Relaxed structures from a DFT study of Zr on Ru's site in Ru (P63/mmc)

They can include metastable forms and reference structures, such as a clean host or a free molecule. Learned potentials proposed many of the starting structures, and made any amorphous part.

A periodic cell (Ru215Zr), relaxed in r2SCAN:
216
Lattice="12.1703 -7.0265 0 0 -14.0531 0 0 0 -17.0541" pbc="T T T"
Ru 5.411 -17.175 -15.988
Ru 8.115 -17.177 -15.988
Ru 10.782 -17.128 -15.988
Ru 4.056 -14.833 -15.988
Ru 6.761 -14.836 -15.988
Ru 9.464 -14.823 -15.988
Zr 0 -12.492 -15.988
Ru 2.764 -12.485 -15.988
Ru 5.419 -12.496 -15.988
Ru 8.114 -12.492 -15.988
Ru 10.82 -12.491 -15.988
Ru 4.055 -10.15 -15.988
Ru 9.457 -10.156 -15.988
Ru 1.388 -10.101 -15.988
Ru 6.76 -10.148 -15.988
Ru 10.794 -7.862 -15.988
Ru 0 -7.808 -15.988
Ru 2.706 -7.796 -15.988
Ru 5.409 -7.809 -15.988
Ru 8.114 -7.807 -15.988
Ru 1.351 -5.464 -15.988
Ru 4.057 -5.465 -15.988
Ru 6.751 -5.469 -15.988
Ru 9.406 -5.458 -15.988
Ru 0 -3.121 -15.988
Ru 2.713 -3.13 -15.988
Ru 1.376 -0.836 -15.988
Ru 9.476 -17.962 -13.858
Ru 5.408 -15.614 -13.855
Ru 8.113 -15.615 -13.855
Ru 6.77 -13.275 -13.854
Ru 9.464 -13.264 -13.854
Ru 2.695 -10.936 -13.858
Ru 5.409 -10.93 -13.855
Ru 8.107 -10.936 -13.854
Ru 10.818 -10.93 -13.855
Ru 4.057 -8.588 -13.855
Ru 6.762 -8.588 -13.855
Ru 0 -6.247 -13.855
Ru 2.706 -6.237 -13.854
Ru 5.4 -6.249 -13.854
Ru 1.352 -3.904 -13.855
Ru 4.063 -3.91 -13.854
Ru 6.761 -3.903 -13.855
Ru 0 -1.55 -13.858
Ru 10.814 -15.608 -13.846
Ru 1.387 -13.292 -13.799
Ru 4.065 -13.272 -13.846
Ru 0 -10.89 -13.799
Ru 1.356 -8.581 -13.846
Ru 9.462 -8.595 -13.846
Ru 10.783 -6.266 -13.799
Ru 8.106 -6.246 -13.846
Ru 2.708 -1.568 -13.846
Ru 9.454 -19.509 -11.705
Ru 5.409 -17.174 -11.723
Ru 8.114 -17.176 -11.725
Ru 10.804 -17.17 -11.705
Ru 4.059 -14.835 -11.719
Ru 6.76 -14.835 -11.723
Ru 9.463 -14.829 -11.721
Ru 0 -12.492 -11.732
Ru 2.716 -12.482 -11.705
Ru 5.414 -12.492 -11.721
Ru 8.114 -12.492 -11.723
Ru 10.82 -12.492 -11.723
Ru 9.463 -10.154 -11.721
Ru 1.366 -10.144 -11.705
Ru 4.056 -10.15 -11.725
Ru 6.761 -10.148 -11.723
Ru 0 -7.805 -11.719
Ru 2.707 -7.803 -11.721
Ru 5.41 -7.808 -11.723
Ru 8.112 -7.808 -11.719
Ru 10.82 -7.822 -11.705
Ru 1.351 -5.466 -11.723
Ru 4.057 -5.465 -11.723
Ru 6.756 -5.465 -11.721
Ru 0 -3.122 -11.725
Ru 2.707 -3.127 -11.721
Ru 1.35 -0.796 -11.705
Ru 9.465 -17.956 -9.591
Ru 5.41 -15.615 -9.591
Ru 8.113 -15.614 -9.592
Ru 10.817 -15.61 -9.587
Ru 1.353 -13.273 -9.591
Ru 4.062 -13.273 -9.587
Ru 6.762 -13.273 -9.591
Ru 9.466 -13.271 -9.591
Ru 0 -10.929 -9.591
Ru 2.705 -10.93 -9.591
Ru 5.41 -10.93 -9.592
Ru 8.112 -10.931 -9.591
Ru 10.818 -10.931 -9.592
Ru 1.354 -8.583 -9.587
Ru 4.057 -8.588 -9.592
Ru 6.76 -8.589 -9.591
Ru 9.463 -8.592 -9.587
Ru 0 -6.244 -9.591
Ru 2.704 -6.244 -9.591
Ru 5.408 -6.247 -9.591
Ru 8.109 -6.247 -9.587
Ru 10.817 -6.246 -9.591
Ru 1.352 -3.904 -9.592
Ru 4.058 -3.904 -9.591
Ru 6.761 -3.903 -9.592
Ru 0 -1.562 -9.591
Ru 2.708 -1.565 -9.587
Ru 8.113 -17.176 -7.461
Ru 10.816 -17.176 -7.461
Ru 4.058 -14.835 -7.461
Ru 6.761 -14.834 -7.461
Ru 9.465 -14.833 -7.461
Ru 0 -12.492 -7.461
Ru 2.706 -12.49 -7.461
Ru 5.41 -12.492 -7.461
Ru 8.114 -12.492 -7.461
Ru 10.818 -12.491 -7.461
Ru 9.465 -10.151 -7.461
Ru 1.354 -10.149 -7.461
Ru 4.057 -10.149 -7.461
Ru 6.761 -10.149 -7.461
Ru 0 -7.805 -7.461
Ru 2.705 -7.806 -7.461
Ru 5.409 -7.808 -7.461
Ru 8.112 -7.808 -7.461
Ru 10.819 -7.809 -7.461
Ru 1.352 -5.465 -7.461
Ru 4.057 -5.465 -7.461
Ru 6.76 -5.465 -7.461
Ru 9.464 -5.464 -7.461
Ru 0 -3.123 -7.461
Ru 2.705 -3.124 -7.461
Ru 5.409 -3.123 -7.461
Ru 1.352 -0.783 -7.461
Ru 9.465 -17.956 -5.331
Ru 5.41 -15.615 -5.331
Ru 8.113 -15.614 -5.33
Ru 10.817 -15.61 -5.335
Ru 1.353 -13.273 -5.331
Ru 4.062 -13.273 -5.335
Ru 6.762 -13.273 -5.331
Ru 9.466 -13.271 -5.331
Ru 0 -10.929 -5.331
Ru 2.705 -10.93 -5.331
Ru 5.41 -10.93 -5.33
Ru 8.112 -10.931 -5.331
Ru 10.818 -10.931 -5.33
Ru 1.354 -8.583 -5.335
Ru 4.057 -8.588 -5.33
Ru 6.76 -8.589 -5.331
Ru 9.463 -8.592 -5.335
Ru 0 -6.244 -5.331
Ru 2.704 -6.244 -5.331
Ru 5.408 -6.247 -5.331
Ru 8.109 -6.247 -5.335
Ru 10.817 -6.246 -5.331
Ru 1.352 -3.904 -5.33
Ru 4.058 -3.904 -5.331
Ru 6.761 -3.903 -5.33
Ru 0 -1.562 -5.331
Ru 2.708 -1.565 -5.335
Ru 9.454 -19.509 -3.217
Ru 5.409 -17.174 -3.199
Ru 8.114 -17.176 -3.198
Ru 10.804 -17.17 -3.217
Ru 4.059 -14.835 -3.203
Ru 6.76 -14.835 -3.199
Ru 9.463 -14.829 -3.202
Ru 0 -12.492 -3.19
Ru 2.716 -12.482 -3.217
Ru 5.414 -12.492 -3.202
Ru 8.114 -12.492 -3.2
Ru 10.82 -12.492 -3.199
Ru 9.463 -10.154 -3.202
Ru 1.366 -10.144 -3.217
Ru 4.056 -10.15 -3.198
Ru 6.761 -10.148 -3.199
Ru 0 -7.805 -3.203
Ru 2.707 -7.803 -3.202
Ru 5.41 -7.808 -3.199
Ru 8.112 -7.808 -3.203
Ru 10.82 -7.822 -3.217
Ru 1.351 -5.466 -3.199
Ru 4.057 -5.465 -3.2
Ru 6.756 -5.465 -3.202
Ru 0 -3.122 -3.198
Ru 2.707 -3.127 -3.202
Ru 1.35 -0.796 -3.217
Ru 9.476 -17.962 -1.064
Ru 5.408 -15.614 -1.067
Ru 8.113 -15.615 -1.068
Ru 10.814 -15.608 -1.076
Ru 1.387 -13.292 -1.123
Ru 4.065 -13.272 -1.076
Ru 6.77 -13.275 -1.068
Ru 9.464 -13.264 -1.068
Ru 0 -10.89 -1.123
Ru 2.695 -10.936 -1.064
Ru 5.409 -10.93 -1.068
Ru 8.107 -10.936 -1.068
Ru 10.818 -10.93 -1.068
Ru 1.356 -8.581 -1.076
Ru 4.057 -8.588 -1.068
Ru 6.762 -8.588 -1.067
Ru 9.462 -8.595 -1.076
Ru 10.783 -6.266 -1.123
Ru 0 -6.247 -1.067
Ru 2.706 -6.237 -1.068
Ru 5.4 -6.249 -1.068
Ru 8.106 -6.246 -1.076
Ru 1.352 -3.904 -1.068
Ru 4.063 -3.91 -1.068
Ru 6.761 -3.903 -1.068
Ru 2.708 -1.568 -1.076
Ru 0 -1.55 -1.064
